Relaxed structures from a DFT study of the reaction Si-H* + HfCl4 → Si-HfCl3* + HCl (ligand exchange on a hydrogen-ended surface) on Si0.5Ge0.5(100)-(2×1), with one H on each dimer atom

They can include metastable forms and reference structures, such as a clean host or a free molecule. Learned potentials proposed many of the starting structures, and made any amorphous part.

A slab (Ge28H24Si28), relaxed in r2SCAN+rVV10 with the first 32 atoms held:
80
Lattice="11.0667 0 0 0 11.0667 0 0 0 27.5" pbc="T T F"
H 3.598 0.842 6.015
H 9.121 0.841 6.005
H 4.704 1.916 6.021
H 10.257 1.954 6.036
H 0.807 3.582 6.037
H 6.372 3.599 6.017
H 1.93 4.685 6.029
H 7.483 4.721 6.046
H 9.133 6.326 6.044
H 3.584 6.371 6
H 4.724 7.489 6.036
H 10.237 7.505 6.044
H 0.831 9.102 6.049
H 6.342 9.119 6.042
H 1.928 10.234 6.017
H 7.467 10.225 6.018
Ge 2.767 0 6.959
Ge 8.3 0 6.959
Si 0 2.767 6.959
Ge 5.533 2.767 6.959
Ge 2.767 5.533 6.959
Si 8.3 5.533 6.959
Si 0 8.3 6.959
Si 5.533 8.3 6.959
Si 1.383 1.383 8.343
Ge 6.917 1.383 8.343
Si 4.15 4.15 8.343
Ge 9.683 4.15 8.343
Si 1.383 6.917 8.343
Si 6.917 6.917 8.343
Ge 4.15 9.683 8.343
Ge 9.683 9.683 8.343
Si 2.725 2.807 9.675
Si 0.05 5.512 9.703
Ge 5.533 5.534 9.721
Ge 2.754 8.278 9.741
Si 8.258 8.303 9.688
Si 5.549 11.047 9.714
Ge 11.064 0.046 9.76
Ge 8.333 2.74 9.786
Ge 4.118 1.384 10.985
Ge 9.665 6.9 10.985
Si 1.367 4.127 11.135
Si 6.934 4.163 11.059
Si 1.395 9.702 11.055
Si 9.715 1.398 11.229
Ge 4.163 6.92 11.221
Ge 6.906 9.666 11.17
Ge 5.536 2.775 12.363
Si 8.28 5.543 12.357
Ge 11.052 8.325 12.361
Si 2.768 11.056 12.355
Si 0.036 2.764 12.581
Ge 2.729 5.492 12.614
Si 5.537 8.306 12.642
Ge 8.34 11.058 12.636
Si 1.459 1.287 13.821
Si 6.99 6.838 13.844
Si 4.081 9.776 13.838
Ge 6.828 1.438 13.932
Ge 4.226 4.076 13.944
Ge 9.631 4.238 13.851
Ge 1.286 6.987 13.924
Si 9.781 9.607 13.911
Si 4.993 0.458 15.11
Ge 3.258 2.179 15.144
Si 6.065 5.076 15.112
Si 10.524 6.051 15.133
Ge 8.799 7.782 15.12
Ge 2.264 8.876 15.122
Si 0.51 10.591 15.07
Ge 7.776 3.324 15.159
H 5.344 0.044 16.5
H 5.72 5.487 16.505
H 10.864 5.654 16.53
H 8.375 8.153 16.549
H 0.164 11.002 16.463
H 2.832 2.521 16.58
H 8.184 2.983 16.602
H 2.662 8.535 16.567

A slab (Cl4Ge28H24HfSi28), relaxed in r2SCAN+rVV10 with the first 32 atoms held:
85
Lattice="11.0667 0 0 0 11.0667 0 0 0 27.5" pbc="T T F"
H 3.598 0.842 6.015
H 9.121 0.841 6.005
H 4.704 1.916 6.021
H 10.257 1.954 6.036
H 0.807 3.582 6.037
H 6.372 3.599 6.016
H 1.93 4.685 6.029
H 7.483 4.721 6.046
H 9.133 6.326 6.044
H 3.584 6.371 6
H 4.724 7.489 6.036
H 10.237 7.505 6.044
H 0.831 9.102 6.049
H 6.342 9.119 6.042
H 1.928 10.234 6.016
H 7.467 10.225 6.018
Ge 2.767 0 6.959
Ge 8.3 0 6.959
Si 0 2.767 6.959
Ge 5.533 2.767 6.959
Ge 2.767 5.533 6.959
Si 8.3 5.533 6.959
Si 0 8.3 6.959
Si 5.533 8.3 6.959
Si 1.383 1.383 8.343
Ge 6.917 1.383 8.343
Si 4.15 4.15 8.343
Ge 9.683 4.15 8.343
Si 1.383 6.917 8.343
Si 6.917 6.917 8.343
Ge 4.15 9.683 8.343
Ge 9.683 9.683 8.343
Si 2.723 2.806 9.675
Si 0.05 5.511 9.703
Ge 5.534 5.533 9.718
Ge 2.754 8.279 9.742
Si 8.258 8.303 9.689
Si 5.548 11.048 9.715
Ge 11.066 0.046 9.759
Ge 8.335 2.741 9.787
Ge 4.114 1.384 10.986
Ge 9.664 6.896 10.988
Si 1.363 4.124 11.138
Si 6.934 4.164 11.056
Si 1.398 9.706 11.056
Si 9.72 1.4 11.23
Ge 4.164 6.918 11.218
Ge 6.907 9.669 11.169
Ge 5.535 2.776 12.357
Si 8.275 5.542 12.36
Ge 11.054 8.325 12.357
Si 2.764 11.063 12.364
Si 0.04 2.758 12.594
Ge 2.733 5.484 12.608
Si 5.536 8.307 12.636
Ge 8.345 11.063 12.632
Si 6.981 6.84 13.843
Si 4.083 9.775 13.831
Si 1.463 1.288 13.85
Ge 6.83 1.441 13.922
Ge 4.226 4.073 13.942
Ge 9.613 4.217 13.858
Ge 1.308 6.992 13.917
Si 9.787 9.613 13.904
Si 5.008 0.449 15.102
Si 6.049 5.086 15.115
Si 10.503 6.075 15.06
Ge 8.782 7.805 15.114
Ge 2.275 8.877 15.127
Si 0.513 10.579 15.081
Ge 3.283 2.173 15.153
Ge 7.747 3.329 15.169
H 5.367 0.033 16.489
H 5.7 5.497 16.507
H 10.867 5.69 16.473
H 0.16 10.95 16.48
H 2.913 2.519 16.599
H 8.122 2.977 16.613
H 8.385 8.162 16.55
H 2.682 8.536 16.566
Cl 0.009 2.832 17.143
Cl 1.913 6.025 18.278
Hf 0.021 4.703 18.514
Cl 9.032 5.77 18.664
Cl 0.285 3.793 20.614

A slab (Cl4Ge28H24HfSi28), relaxed in r2SCAN+rVV10 with the first 32 atoms held:
85
Lattice="11.0667 0 0 0 11.0667 0 0 0 27.5" pbc="T T F"
H 3.598 0.842 6.015
H 9.121 0.841 6.006
H 4.704 1.916 6.021
H 10.257 1.954 6.036
H 0.807 3.582 6.037
H 6.372 3.599 6.017
H 1.93 4.685 6.029
H 7.483 4.721 6.046
H 9.133 6.326 6.044
H 3.584 6.371 6
H 4.724 7.488 6.036
H 10.237 7.505 6.044
H 0.831 9.102 6.049
H 6.342 9.119 6.042
H 1.928 10.234 6.017
H 7.467 10.225 6.018
Ge 2.767 0 6.959
Ge 8.3 0 6.959
Si 0 2.767 6.959
Ge 5.533 2.767 6.959
Ge 2.767 5.533 6.959
Si 8.3 5.533 6.959
Si 0 8.3 6.959
Si 5.533 8.3 6.959
Si 1.383 1.383 8.343
Ge 6.917 1.383 8.343
Si 4.15 4.15 8.343
Ge 9.683 4.15 8.343
Si 1.383 6.917 8.343
Si 6.917 6.917 8.343
Ge 4.15 9.683 8.343
Ge 9.683 9.683 8.343
Si 2.725 2.808 9.675
Si 0.051 5.513 9.704
Ge 5.533 5.533 9.72
Ge 2.752 8.276 9.741
Si 8.259 8.303 9.689
Si 5.55 11.048 9.715
Ge 11.064 0.045 9.759
Ge 8.332 2.74 9.786
Ge 4.119 1.387 10.984
Ge 9.667 6.901 10.989
Si 1.369 4.131 11.138
Si 6.931 4.16 11.058
Si 1.395 9.701 11.054
Si 9.716 1.399 11.228
Ge 4.158 6.914 11.22
Ge 6.907 9.667 11.169
Si 2.769 11.058 12.348
Ge 5.531 2.779 12.369
Si 8.278 5.541 12.352
Ge 11.052 8.329 12.368
Si 0.043 2.762 12.578
Ge 2.733 5.487 12.628
Si 5.533 8.302 12.632
Ge 8.342 11.062 12.635
Si 1.462 1.283 13.818
Ge 9.626 4.224 13.847
Si 6.979 6.832 13.832
Si 4.083 9.776 13.823
Ge 6.831 1.44 13.929
Ge 1.306 7.004 13.936
Si 9.781 9.617 13.917
Ge 4.225 4.069 13.967
Si 5.003 0.446 15.101
Ge 3.263 2.157 15.15
Si 6.069 5.077 15.121
Si 10.497 6.083 15.072
Ge 8.765 7.801 15.111
Ge 2.274 8.9 15.131
Si 0.509 10.601 15.08
Ge 7.774 3.322 15.168
H 5.353 0.023 16.488
H 5.746 5.5 16.514
H 10.806 5.653 16.489
H 8.335 8.138 16.542
H 0.169 11.027 16.468
H 2.834 2.455 16.591
H 8.19 2.973 16.604
H 2.705 8.575 16.566
Cl 2.601 5.419 17.14
Cl 11.009 8.085 18.182
Hf 0.803 5.954 18.511
Cl 10.322 4.26 18.833
Cl 1.804 6.134 20.577

A slab (Cl3Ge28H23HfSi28), relaxed in r2SCAN+rVV10 with the first 32 atoms held:
83
Lattice="11.0667 0 0 0 11.0667 0 0 0 27.5" pbc="T T F"
H 3.598 0.842 6.015
H 9.121 0.841 6.005
H 4.704 1.916 6.021
H 10.257 1.954 6.036
H 0.807 3.582 6.037
H 6.372 3.599 6.017
H 1.93 4.685 6.029
H 7.483 4.721 6.046
H 9.133 6.326 6.044
H 3.584 6.371 6
H 4.724 7.489 6.036
H 10.237 7.505 6.044
H 0.831 9.102 6.049
H 6.342 9.119 6.042
H 1.928 10.234 6.017
H 7.467 10.225 6.018
Ge 2.767 0 6.959
Ge 8.3 0 6.959
Si 0 2.767 6.959
Ge 5.533 2.767 6.959
Ge 2.767 5.533 6.959
Si 8.3 5.533 6.959
Si 0 8.3 6.959
Si 5.533 8.3 6.959
Si 1.383 1.383 8.343
Ge 6.917 1.383 8.343
Si 4.15 4.15 8.343
Ge 9.683 4.15 8.343
Si 1.383 6.917 8.343
Si 6.917 6.917 8.343
Ge 4.15 9.683 8.343
Ge 9.683 9.683 8.343
Si 2.725 2.809 9.674
Si 0.051 5.514 9.704
Ge 5.531 5.534 9.722
Ge 2.754 8.278 9.741
Si 8.259 8.303 9.689
Si 5.551 11.042 9.712
Ge 11.064 0.046 9.761
Ge 8.331 2.743 9.786
Ge 4.115 1.377 10.975
Ge 9.667 6.902 10.989
Si 1.371 4.133 11.136
Si 6.932 4.164 11.061
Si 1.394 9.698 11.055
Si 9.714 1.401 11.228
Ge 4.16 6.919 11.225
Ge 6.906 9.664 11.171
Si 2.766 11.057 12.349
Ge 5.541 2.757 12.353
Si 8.276 5.549 12.358
Ge 11.058 8.32 12.368
Si 0.036 2.771 12.573
Ge 2.728 5.498 12.628
Si 5.531 8.307 12.645
Ge 8.341 11.058 12.633
Si 1.456 1.293 13.809
Ge 9.638 4.251 13.843
Si 6.99 6.846 13.849
Si 4.077 9.782 13.835
Ge 6.825 1.431 13.934
Ge 4.241 4.065 13.928
Si 9.781 9.611 13.907
Ge 1.288 6.993 13.951
Si 4.991 0.455 15.116
Ge 3.255 2.175 15.136
Ge 7.788 3.322 15.143
Si 6.066 5.09 15.137
Si 10.516 6.057 15.143
Ge 8.796 7.794 15.124
Ge 2.26 8.9 15.127
Si 0.502 10.608 15.064
H 5.34 0.036 16.504
H 10.832 5.648 16.541
H 0.157 11.025 16.455
H 2.811 2.511 16.568
H 8.216 2.98 16.581
H 8.371 8.171 16.551
H 2.663 8.603 16.578
Cl 2.86 5.706 17.409
Hf 5.106 5.203 17.596
Cl 5.472 3.089 18.448
Cl 6.279 6.843 18.701

A slab (Cl3Ge28H23HfSi28), relaxed in r2SCAN+rVV10 with the first 32 atoms held:
83
Lattice="11.0667 0 0 0 11.0667 0 0 0 27.5" pbc="T T F"
H 3.598 0.842 6.015
H 9.121 0.841 6.005
H 4.704 1.916 6.021
H 10.257 1.954 6.036
H 0.807 3.582 6.037
H 6.372 3.599 6.017
H 1.93 4.685 6.029
H 7.483 4.721 6.046
H 9.133 6.326 6.044
H 3.584 6.371 6
H 4.724 7.489 6.036
H 10.237 7.505 6.044
H 0.831 9.102 6.049
H 6.342 9.119 6.042
H 1.928 10.234 6.017
H 7.467 10.225 6.018
Ge 2.767 0 6.959
Ge 8.3 0 6.959
Si 0 2.767 6.959
Ge 5.533 2.767 6.959
Ge 2.767 5.533 6.959
Si 8.3 5.533 6.959
Si 0 8.3 6.959
Si 5.533 8.3 6.959
Si 1.383 1.383 8.343
Ge 6.917 1.383 8.343
Si 4.15 4.15 8.343
Ge 9.683 4.15 8.343
Si 1.383 6.917 8.343
Si 6.917 6.917 8.343
Ge 4.15 9.683 8.343
Ge 9.683 9.683 8.343
Si 2.725 2.807 9.674
Si 0.052 5.512 9.702
Ge 5.533 5.533 9.724
Ge 2.755 8.277 9.74
Si 8.259 8.302 9.687
Si 5.551 11.043 9.713
Ge 11.063 0.047 9.761
Ge 8.33 2.744 9.787
Ge 4.115 1.378 10.979
Ge 9.667 6.901 10.984
Si 1.37 4.13 11.135
Si 6.932 4.164 11.066
Si 1.396 9.7 11.051
Si 9.711 1.403 11.228
Ge 4.163 6.921 11.225
Ge 6.905 9.662 11.171
Ge 5.534 2.764 12.36
Si 8.281 5.549 12.359
Ge 11.056 8.324 12.357
Si 2.767 11.054 12.351
Si 0.037 2.768 12.576
Ge 2.727 5.498 12.621
Si 5.533 8.306 12.649
Ge 8.338 11.059 12.632
Si 1.456 1.287 13.811
Ge 9.643 4.254 13.849
Si 6.996 6.843 13.85
Si 4.075 9.779 13.841
Ge 6.815 1.425 13.935
Ge 4.224 4.065 13.939
Ge 1.283 6.993 13.934
Si 9.784 9.612 13.899
Si 4.981 0.456 15.124
Ge 3.243 2.176 15.145
Ge 7.778 3.323 15.128
Si 6.046 5.096 15.13
Si 10.523 6.063 15.147
Ge 8.802 7.801 15.12
Ge 2.259 8.885 15.127
Si 0.505 10.599 15.064
H 5.336 0.034 16.51
H 10.866 5.66 16.541
H 8.375 8.203 16.538
H 0.154 11.015 16.454
H 2.788 2.523 16.569
H 8.196 2.983 16.574
H 2.651 8.557 16.574
Hf 5.923 5.11 17.763
Cl 4.264 6.601 18.33
Cl 5.367 2.948 18.358
Cl 7.999 5.793 18.496

A slab (Cl3Ge28H23HfSi28), relaxed in r2SCAN+rVV10 with the first 32 atoms held:
83
Lattice="11.0667 0 0 0 11.0667 0 0 0 27.5" pbc="T T F"
H 3.598 0.842 6.015
H 9.121 0.841 6.005
H 4.704 1.916 6.021
H 10.257 1.954 6.036
H 0.807 3.582 6.037
H 6.372 3.599 6.017
H 1.93 4.685 6.029
H 7.483 4.721 6.046
H 9.133 6.326 6.044
H 3.584 6.371 6
H 4.724 7.489 6.036
H 10.237 7.505 6.044
H 0.831 9.102 6.049
H 6.342 9.119 6.042
H 1.928 10.234 6.017
H 7.467 10.225 6.018
Ge 2.767 0 6.959
Ge 8.3 0 6.959
Si 0 2.767 6.959
Ge 5.533 2.767 6.959
Ge 2.767 5.533 6.959
Si 8.3 5.533 6.959
Si 0 8.3 6.959
Si 5.533 8.3 6.959
Si 1.383 1.383 8.343
Ge 6.917 1.383 8.343
Si 4.15 4.15 8.343
Ge 9.683 4.15 8.343
Si 1.383 6.917 8.343
Si 6.917 6.917 8.343
Ge 4.15 9.683 8.343
Ge 9.683 9.683 8.343
Si 2.724 2.808 9.674
Si 0.05 5.512 9.705
Ge 5.531 5.534 9.721
Ge 2.754 8.278 9.74
Si 8.26 8.3 9.688
Si 5.551 11.045 9.715
Ge 11.063 0.049 9.759
Ge 8.332 2.741 9.786
Ge 4.117 1.385 10.981
Ge 9.666 6.9 10.992
Si 1.368 4.127 11.138
Si 6.931 4.162 11.058
Si 1.399 9.707 11.05
Si 9.716 1.401 11.231
Ge 4.159 6.918 11.223
Ge 6.91 9.662 11.169
Ge 5.532 2.775 12.36
Si 8.276 5.542 12.358
Ge 11.055 8.334 12.358
Si 2.77 11.059 12.352
Si 0.041 2.762 12.587
Ge 2.73 5.487 12.622
Si 5.538 8.302 12.639
Ge 8.343 11.058 12.633
Si 1.464 1.284 13.826
Si 6.981 6.825 13.846
Si 4.084 9.775 13.827
Ge 6.824 1.433 13.921
Ge 9.622 4.231 13.853
Ge 1.285 6.995 13.922
Si 9.794 9.618 13.913
Ge 4.228 4.071 13.952
Si 4.997 0.45 15.105
Ge 3.264 2.171 15.149
Si 6.065 5.065 15.126
Ge 8.801 7.783 15.094
Ge 2.278 8.877 15.123
Si 0.521 10.592 15.084
Ge 7.772 3.305 15.159
Si 10.543 6.027 15.161
H 5.356 0.032 16.492
H 5.715 5.48 16.515
H 8.366 8.164 16.523
H 0.174 11.011 16.472
H 2.842 2.506 16.586
H 8.184 2.932 16.591
H 2.708 8.534 16.556
Hf 10.633 5.993 17.797
Cl 1.155 4.44 18.396
Cl 0.184 8.138 18.382
Cl 8.52 5.394 18.502

A slab (Cl3Ge28H23HfSi28), relaxed in r2SCAN+rVV10 with the first 32 atoms held:
83
Lattice="11.0667 0 0 0 11.0667 0 0 0 27.5" pbc="T T F"
H 3.598 0.842 6.015
H 9.121 0.841 6.006
H 4.704 1.916 6.021
H 10.257 1.954 6.036
H 0.807 3.582 6.037
H 6.372 3.599 6.017
H 1.93 4.685 6.029
H 7.483 4.721 6.046
H 9.133 6.326 6.044
H 3.584 6.371 6
H 4.724 7.488 6.036
H 10.237 7.505 6.044
H 0.831 9.102 6.049
H 6.342 9.119 6.042
H 1.928 10.234 6.017
H 7.467 10.225 6.018
Ge 2.767 0 6.959
Ge 8.3 0 6.959
Si 0 2.767 6.959
Ge 5.533 2.767 6.959
Ge 2.767 5.533 6.959
Si 8.3 5.533 6.959
Si 0 8.3 6.959
Si 5.533 8.3 6.959
Si 1.383 1.383 8.343
Ge 6.917 1.383 8.343
Si 4.15 4.15 8.343
Ge 9.683 4.15 8.343
Si 1.383 6.917 8.343
Si 6.917 6.917 8.343
Ge 4.15 9.683 8.343
Ge 9.683 9.683 8.343
Si 2.725 2.809 9.674
Si 0.05 5.514 9.703
Ge 5.532 5.534 9.722
Ge 2.754 8.278 9.742
Si 8.259 8.303 9.689
Si 5.552 11.042 9.712
Ge 11.064 0.045 9.761
Ge 8.331 2.743 9.786
Ge 4.115 1.376 10.975
Ge 9.667 6.902 10.989
Si 1.371 4.133 11.136
Si 6.932 4.164 11.061
Si 1.394 9.698 11.055
Si 9.714 1.401 11.228
Ge 4.16 6.919 11.225
Ge 6.906 9.663 11.171
Si 2.766 11.057 12.349
Ge 5.54 2.757 12.352
Si 8.276 5.549 12.358
Ge 11.058 8.32 12.368
Si 0.037 2.771 12.573
Ge 2.728 5.498 12.628
Si 5.531 8.307 12.645
Ge 8.341 11.058 12.633
Si 1.456 1.293 13.809
Ge 9.638 4.251 13.842
Si 6.99 6.846 13.849
Si 4.077 9.782 13.835
Ge 6.825 1.431 13.934
Ge 4.24 4.064 13.927
Si 9.781 9.61 13.907
Ge 1.289 6.993 13.95
Si 4.99 0.455 15.116
Ge 3.255 2.175 15.136
Ge 7.788 3.322 15.143
Si 6.065 5.089 15.135
Si 10.517 6.057 15.143
Ge 8.797 7.793 15.124
Ge 2.259 8.901 15.127
Si 0.502 10.608 15.063
H 5.34 0.035 16.504
H 10.834 5.647 16.541
H 0.156 11.025 16.454
H 2.81 2.513 16.567
H 8.215 2.98 16.58
H 8.373 8.172 16.55
H 2.662 8.604 16.578
Cl 2.875 5.717 17.418
Hf 5.118 5.202 17.599
Cl 5.477 3.085 18.446
Cl 6.308 6.833 18.7

A slab (Cl3Ge28H23HfSi28), relaxed in r2SCAN+rVV10 with the first 32 atoms held:
83
Lattice="11.0667 0 0 0 11.0667 0 0 0 27.5" pbc="T T F"
H 3.598 0.842 6.015
H 9.121 0.841 6.005
H 4.704 1.916 6.021
H 10.257 1.954 6.036
H 0.807 3.582 6.037
H 6.372 3.599 6.017
H 1.93 4.685 6.029
H 7.483 4.721 6.046
H 9.133 6.326 6.044
H 3.584 6.371 6
H 4.724 7.489 6.036
H 10.237 7.505 6.044
H 0.831 9.102 6.049
H 6.342 9.119 6.042
H 1.928 10.234 6.017
H 7.467 10.225 6.018
Ge 2.767 0 6.959
Ge 8.3 0 6.959
Si 0 2.767 6.959
Ge 5.533 2.767 6.959
Ge 2.767 5.533 6.959
Si 8.3 5.533 6.959
Si 0 8.3 6.959
Si 5.533 8.3 6.959
Si 1.383 1.383 8.343
Ge 6.917 1.383 8.343
Si 4.15 4.15 8.343
Ge 9.683 4.15 8.343
Si 1.383 6.917 8.343
Si 6.917 6.917 8.343
Ge 4.15 9.683 8.343
Ge 9.683 9.683 8.343
Si 2.724 2.807 9.674
Si 0.051 5.512 9.705
Ge 5.533 5.533 9.721
Ge 2.753 8.277 9.74
Si 8.26 8.3 9.688
Si 5.551 11.046 9.715
Ge 11.063 0.05 9.758
Ge 8.332 2.741 9.787
Ge 4.119 1.386 10.982
Ge 9.666 6.9 10.991
Si 1.398 9.708 11.047
Si 1.368 4.127 11.139
Si 6.933 4.162 11.061
Si 9.716 1.402 11.231
Ge 4.158 6.916 11.221
Ge 6.91 9.663 11.169
Si 2.772 11.056 12.349
Ge 5.53 2.778 12.365
Si 8.281 5.54 12.36
Ge 11.05 8.34 12.354
Si 0.042 2.762 12.587
Ge 2.729 5.487 12.623
Si 5.538 8.3 12.635
Ge 8.343 11.058 12.634
Si 1.465 1.279 13.821
Si 6.981 6.825 13.84
Si 4.084 9.771 13.825
Ge 6.826 1.434 13.922
Ge 9.626 4.229 13.861
Ge 1.275 6.996 13.911
Si 9.789 9.616 13.916
Ge 4.223 4.071 13.96
Si 5 0.445 15.102
Ge 3.264 2.161 15.147
Si 6.066 5.069 15.124
Ge 8.791 7.783 15.101
Ge 2.276 8.872 15.117
Si 0.52 10.59 15.08
Ge 7.77 3.308 15.164
Si 10.535 6.039 15.163
H 5.355 0.027 16.49
H 5.727 5.488 16.515
H 8.342 8.156 16.524
H 0.179 11.016 16.469
H 2.84 2.474 16.587
H 8.174 2.941 16.599
H 2.702 8.521 16.551
Hf 11.06 6.022 17.749
Cl 2.037 4.991 18.003
Cl 0.063 8.255 18.335
Cl 9.335 4.868 18.744
